Relaxed crystal structures

TlGaS2 (C2/c), relaxed in r2SCAN+rVV10:
{"group": "C2/c", "cell": {"a": 10.28, "b": 10.277, "c": 15.133, "beta": 99.93}, "sites": [["Tl", "8f", 0.4631, 0.1885, 0.1099], ["Tl", "8f", 0.2157, 0.061, 0.6147], ["Ga", "8f", 0.398, 0.1882, 0.8369], ["Ga", "8f", 0.1456, 0.0643, 0.338], ["S", "4e", 0, 0.9313, 0.25], ["S", "4e", 0, 0.4453, 0.25], ["S", "8f", 0.2057, 0.4368, 0.0722], ["S", "8f", 0.2572, 0.1885, 0.2513], ["S", "8f", 0.4557, 0.3122, 0.5694]]}

LiGa2AsS2 (I-4m2), relaxed in r2SCAN+rVV10:
{"group": "I-4m2", "cell": {"a": 3.84, "c": 16.788}, "sites": [["As", "2a", 0, 0, 0], ["Ga", "4f", 0, 0.5, 0.086], ["S", "4e", 0, 0, 0.3357], ["Li", "2d", 0, 0.5, 0.75]]}

KGa2AsS2 (P-4m2), relaxed in r2SCAN+rVV10:
{"group": "P-4m2", "cell": {"a": 3.807, "c": 9.457}, "sites": [["As", "1a", 0, 0, 0], ["Ga", "2g", 0, 0.5, 0.1536], ["S", "2f", 0.5, 0.5, 0.2967], ["K", "1d", 0, 0, 0.5]]}

MgGa4As2S4 (I-42d), relaxed in r2SCAN+rVV10:
{"group": "I-42d", "cell": {"a": 5.408, "c": 33.272}, "sites": [["Mg", "4a", 0, 0, 0], ["Ga", "8c", 0, 0, 0.1686], ["Ga", "8c", 0, 0, 0.3314], ["As", "8d", 0.75, 0.25, 0.125], ["S", "16e", 0.2631, 0.2632, 0.0415]]}

ZnGa2Se2S2 (P-42m), relaxed in r2SCAN+rVV10:
{"group": "P-42m", "cell": {"a": 5.307, "c": 10.926}, "sites": [["Zn", "1a", 0, 0, 0], ["Zn", "1b", 0.5, 0.5, 0.5], ["Ga", "4m", 0, 0.5, 0.2389], ["S", "4n", 0.2609, 0.2609, 0.1159], ["Se", "4n", 0.2309, 0.2309, 0.6244]]}

Zn5Ga10Se12S8 (I-4), relaxed in r2SCAN+rVV10:
{"group": "I-4", "cell": {"a": 11.902, "c": 11.016}, "sites": [["Zn", "2a", 0, 0, 0], ["Zn", "8g", 0.401, 0.8068, 0.0011], ["Ga", "2c", 0, 0.5, 0.25], ["Ga", "2d", 0, 0.5, 0.75], ["Ga", "8g", 0.0988, 0.2059, 0.2477], ["Ga", "8g", 0.2037, 0.9038, 0.2542], ["Se", "8g", 0.1639, 0.0573, 0.1173], ["S", "8g", 0.4469, 0.1445, 0.1242], ["Se", "8g", 0.7636, 0.251, 0.1181], ["S", "8g", 0.043, 0.3521, 0.1247], ["Se", "8g", 0.359, 0.4539, 0.1161]]}

CdZnGa4Se4S4 (P-42m), relaxed in r2SCAN:
{"group": "P-42m", "cell": {"a": 5.343, "c": 11.437}, "sites": [["Cd", "1a", 0, 0, 0], ["Zn", "1b", 0.5, 0.5, 0.5], ["Ga", "4m", 0, 0.5, 0.2496], ["S", "4n", 0.2686, 0.2686, 0.1329], ["Se", "4n", 0.2316, 0.2316, 0.62]]}

HgGa2S4 (I-42m), relaxed in r2SCAN:
{"group": "I-42m", "cell": {"a": 5.225, "c": 11.621}, "sites": [["Hg", "2a", 0, 0, 0], ["Ga", "4d", 0, 0.5, 0.25], ["S", "8i", 0.2742, 0.2742, 0.1333]]}

Zn5Ga10Se12S8 (I-42m), relaxed in r2SCAN+rVV10:
{"group": "I-42m", "cell": {"a": 5.334, "c": 54.841}, "sites": [["Zn", "2a", 0, 0, 0], ["Zn", "4e", 0, 0, 0.5991], ["Zn", "4e", 0, 0, 0.2021], ["Ga", "8h", 0, 0.5, 0.0473], ["Ga", "8h", 0, 0.5, 0.1509], ["Ga", "4d", 0, 0.5, 0.25], ["S", "8i", 0.2602, 0.2602, 0.023], ["Se", "8i", 0.2315, 0.2315, 0.9255], ["Se", "8i", 0.2304, 0.2304, 0.1237], ["Se", "8i", 0.2709, 0.2709, 0.8219], ["S", "8i", 0.2577, 0.2577, 0.2257]]}

Zn2Ga4Se5S3 (P21), relaxed in r2SCAN:
{"group": "P2_1", "cell": {"a": 5.366, "b": 10.729, "c": 11.097, "beta": 89.75}, "sites": [["Zn", "2a", -0.0048, 0, -0.0032], ["Zn", "2a", 0.4987, 0.2521, 0.4997], ["Ga", "2a", -0.003, 0.2555, 0.2436], ["Ga", "2a", 0.005, 0.7516, 0.2403], ["Ga", "2a", 0.5091, 0.0003, 0.2418], ["Ga", "2a", 0.501, 0.5034, 0.242], ["Se", "2a", 0.2714, 0.1375, 0.1112], ["S", "2a", 0.2604, 0.6297, 0.1198], ["S", "2a", 0.7433, 0.3751, 0.1216], ["S", "2a", 0.7487, 0.8721, 0.1199], ["Se", "2a", 0.2345, 0.3873, 0.3772], ["Se", "2a", 0.2371, 0.8847, 0.3744], ["Se", "2a", 0.7696, 0.1191, 0.377], ["Se", "2a", 0.7682, 0.6198, 0.3749]]}

Zn2Ga4Se5S3 (Cm), relaxed in r2SCAN:
{"group": "Cm", "cell": {"a": 7.566, "b": 7.612, "c": 11.093, "beta": 89.63}, "sites": [["Zn", "2a", 0, 0, 0], ["Zn", "2a", 0.5041, 0, 0.5034], ["Ga", "4b", 0.2584, 0.2536, 0.2459], ["Ga", "4b", 0.2522, 0.2498, 0.762], ["Se", "2a", 0.2767, 0, 0.1137], ["S", "2a", 0.7498, 0, 0.1245], ["S", "4b", 0.0011, 0.2563, 0.8829], ["Se", "4b", 0.5077, 0.267, 0.3805], ["Se", "2a", 0.237, 0, 0.6285], ["Se", "2a", 0.7692, 0, 0.6288]]}

ZnGa2Se2S2 (P-421m), relaxed in r2SCAN:
{"group": "P-42_1m", "cell": {"a": 5.335, "c": 11.02}, "sites": [["Ga", "2a", 0, 0, 0], ["Ga", "2b", 0, 0, 0.5], ["Zn", "2c", 0, 0.5, 0.2418], ["S", "4e", 0.256, 0.756, 0.1213], ["Se", "4e", 0.2307, 0.7307, 0.6357]]}

Zn2Ga4Se5S3 (P21), relaxed in r2SCAN+rVV10:
{"group": "P2_1", "cell": {"a": 5.337, "b": 10.672, "c": 11, "beta": 89.79}, "sites": [["Zn", "2a", -0.0054, 0, -0.003], ["Zn", "2a", 0.4989, 0.2521, 0.4997], ["Ga", "2a", -0.0034, 0.2554, 0.2434], ["Ga", "2a", 0.0045, 0.7517, 0.2403], ["Ga", "2a", 0.5086, 0.0003, 0.242], ["Ga", "2a", 0.501, 0.5035, 0.2417], ["Se", "2a", 0.2733, 0.1386, 0.11], ["S", "2a", 0.2624, 0.6312, 0.1185], ["S", "2a", 0.741, 0.374, 0.1201], ["S", "2a", 0.7453, 0.8709, 0.1187], ["Se", "2a", 0.2328, 0.3883, 0.3781], ["Se", "2a", 0.2345, 0.8859, 0.3758], ["Se", "2a", 0.7718, 0.1181, 0.3783], ["Se", "2a", 0.7701, 0.6188, 0.3761]]}
